Relaxed surfaces of S5Te4 (C2)

Miller indices refer to the conventional cell with roughly a = 7.5 Å, b = 4.3 Å, c = 15.2 Å, beta = 90.4°. A slab's termination, or an adsorbate's site, needn't be the most stable one. Unless it was free, the lattice is the bulk crystal's, which may come from another functional.

A (100) slab (15 S and 12 Te atoms), relaxed in r2SCAN+rVV10:
27
Lattice="4.3351 0 0 0 15.2212 0 0 0 24.0566" pbc="T T F"
Te 3.766 13.458 7.2
S 4.003 8.261 7.31
S 3.908 3.359 7.475
Te 1.193 10.009 8.054
Te 1.13 5.099 8.2
S 0.798 15.204 8.194
S 3.921 6.878 8.869
S 3.937 11.715 8.883
Te 3.716 1.691 9.235
Te 1.573 13.461 10.972
S 1.771 8.264 11.256
S 1.749 3.406 11.36
Te 3.348 10.002 11.962
S 2.975 15.178 12.028
Te 3.348 5.132 12.094
S 1.749 11.729 12.697
S 1.771 6.871 12.801
Te 1.573 1.673 13.084
Te 3.716 13.443 14.821
S 3.937 3.419 15.174
S 3.921 8.256 15.187
Te 1.13 10.035 15.857
S 0.798 15.152 15.862
Te 1.193 5.125 16.003
S 3.908 11.775 16.582
S 4.003 6.873 16.747
Te 3.766 1.677 16.856

A (110) slab (15 S and 12 Te atoms), relaxed in r2SCAN+rVV10 with the first 9 atoms held:
27
Lattice="4.3993 0 0 -0.0501 15.2211 0 0 0 23.9398" pbc="T T F"
Te 2.748 10.052 10.902
Te 2.903 5.159 10.981
S 2.602 15.215 11.293
S 1.375 8.303 11.934
S 1.476 3.433 12.012
Te 0.987 13.497 11.983
S 2.721 6.903 12.694
S 2.595 11.773 12.661
Te 2.888 1.708 13.037
Te 0.561 10.173 7.116
Te 0.761 5.183 7.245
S 0.493 0.074 7.434
S 3.625 8.364 8
Te 3.263 13.582 8.12
S 3.732 3.451 8.175
S 0.537 6.965 8.861
S 0.427 11.84 8.894
Te 0.724 1.726 9.222
Te 0.676 5.156 14.807
Te 0.537 10.034 14.778
S 0.387 15.164 15.054
S 3.629 3.428 15.798
S 3.567 8.287 15.781
Te 3.196 13.436 15.827
S 0.455 6.852 16.528
S 0.356 11.715 16.54
Te 0.597 1.667 16.758

A (20-3) slab (40 S and 32 Te atoms), relaxed in r2SCAN+rVV10 with the first 18 atoms held:
72
Lattice="8.6702 0 0 -2.1675 19.0333 0 0 0 26.5244" pbc="T T F"
S 1.782 8.273 12.77
S 6.117 8.273 12.77
S -0.411 14.387 12.804
S 3.924 14.387 12.804
Te 3.724 2.012 13.082
Te 8.059 2.012 13.082
S 0.788 0 13.262
S 5.123 0 13.262
Te 3.359 6.464 13.271
Te 7.694 6.464 13.271
Te 1.192 12.569 13.253
Te 5.527 12.569 13.253
Te 1.556 17.021 13.443
Te 5.892 17.021 13.443
S 1.756 4.646 13.721
S 6.091 4.646 13.721
S -0.385 10.761 13.755
S 3.95 10.761 13.755
S 3.979 13.481 7.072
Te 1.914 7.385 7.199
Te 3.857 1.285 7.264
Te 1.946 12.201 7.288
Te 5.941 12.137 7.394
S 3.671 5.808 7.495
S -0.08 6.069 7.553
S 3.508 18.806 7.55
S -0.263 18.961 7.618
S -0.326 5.94 9.599
S 3.985 5.901 9.598
S 1.815 12.017 9.688
S 6.14 12.1 9.853
Te -0.574 18.726 10.001
Te 3.725 18.712 10.007
Te 5.493 4.106 10.084
Te -1.01 10.213 10.131
S 5.123 16.749 10.105
Te 1.228 4.151 10.245
Te 3.406 10.207 10.212
S 0.867 16.765 10.273
Te 3.774 14.727 10.402
Te -0.532 14.765 10.393
S 3.888 2.302 10.667
S 8.289 2.351 10.657
S 1.83 8.412 10.7
S 6.098 8.412 10.701
S -0.345 10.612 15.819
S 3.933 10.626 15.829
S 6.09 16.683 15.842
S 1.748 16.727 15.885
Te 1.621 4.312 16.128
Te 5.963 4.26 16.124
S 7.377 2.276 16.266
Te 1.24 8.825 16.312
Te -0.943 14.902 16.279
S 2.963 2.277 16.398
Te 5.488 8.819 16.395
Te 3.315 14.9 16.436
Te 1.549 0.333 16.517
Te 5.955 0.296 16.53
S 3.964 6.934 16.67
S -0.348 7.014 16.839
S 1.783 13.119 16.913
S 6.185 13.095 16.898
S 6.271 0.053 18.912
S 6.404 12.955 18.946
S 1.359 0.272 18.976
S 1.477 13.194 19.02
Te 3.771 6.905 19.131
Te -0.223 6.838 19.239
Te -0.282 11.623 19.31
Te 6.076 17.759 19.272
S 1.81 5.561 19.463
